Relaxed crystal structures

Zn4(P2S6)3 (C2/m), relaxed in HSE06+D3:
{"group": "C2/m", "cell": {"a": 17.907, "b": 10.552, "c": 6.407, "beta": 95.54}, "sites": [["Zn", "8j", 0.1261, 0.1752, 0.1776], ["P", "4i", 0.0242, 0, 0.8477], ["P", "4i", 0.2823, 0, 0.1245], ["P", "4i", 0.3768, 0, 0.789], ["S", "4i", 0.0736, 0, 0.3484], ["S", "4i", 0.2591, 0, 0.7942], ["S", "4i", 0.3993, 0, 0.1184], ["S", "8j", 0.0811, 0.1621, 0.8253], ["S", "8j", 0.0822, 0.35, 0.3481], ["S", "8j", 0.2452, 0.338, 0.7421]]}

Sn2P2S6 (R-3), no spin, relaxed in HSE06+D3:
{"group": "R-3", "cell": {"a": 6.516, "c": 18.707}, "sites": [["Sn", "6c", 0, 0, 0.1919], ["P", "6c", 0, 0, 0.4416], ["S", "18f", 0.003, 0.4159, 0.2544]]}

Zn2P2Se6 (C2/m), relaxed in HSE06+D3:
{"group": "C2/m", "cell": {"a": 6.203, "b": 10.756, "c": 6.838, "beta": 107.17}, "sites": [["Zn", "4g", 0, 0.1678, 0], ["P", "4i", 0.4453, 0, 0.8317], ["Se", "4i", 0.2436, 0, 0.2544], ["Se", "8j", 0.2523, 0.3308, 0.2566]]}

PdPS (P1), no spin, relaxed in HSE06+D3:
{"group": "P1", "cell": {"a": 12.865, "b": 5.632, "c": 5.669, "alpha": 90.02, "beta": 90.75, "gamma": 89.51}, "sites": [["Pd", "1a", 0.1156, 0.2479, 0.1586], ["Pd", "1a", 0.3873, 0.2531, 0.6732], ["Pd", "1a", 0.8843, 0.26, 0.3336], ["Pd", "1a", 0.6189, 0.2439, 0.8636], ["Pd", "1a", 0.8838, 0.7625, 0.8282], ["Pd", "1a", 0.6303, 0.7324, 0.365], ["Pd", "1a", 0.1124, 0.7487, 0.6555], ["Pd", "1a", 0.3888, 0.7502, 0.173], ["S", "1a", 0.0788, 0.1345, 0.7703], ["P", "1a", 0.421, 0.3718, 0.2963], ["P", "1a", 0.9089, 0.137, 0.7046], ["P", "1a", 0.588, 0.3623, 0.2401], ["P", "1a", 0.9124, 0.8719, 0.2146], ["P", "1a", 0.5873, 0.6224, 0.7378], ["P", "1a", 0.0783, 0.8667, 0.2753], ["P", "1a", 0.4204, 0.6305, 0.7958], ["S", "1a", 0.1535, 0.3657, 0.5411], ["S", "1a", 0.3474, 0.1386, 0.0576], ["S", "1a", 0.8534, 0.3784, 0.9491], ["S", "1a", 0.6576, 0.1257, 0.4797], ["P", "1a", 0.8363, 0.6384, 0.4529], ["S", "1a", 0.6585, 0.8555, 0.9766], ["S", "1a", 0.1575, 0.6383, 0.0465], ["S", "1a", 0.3477, 0.8654, 0.5573]]}
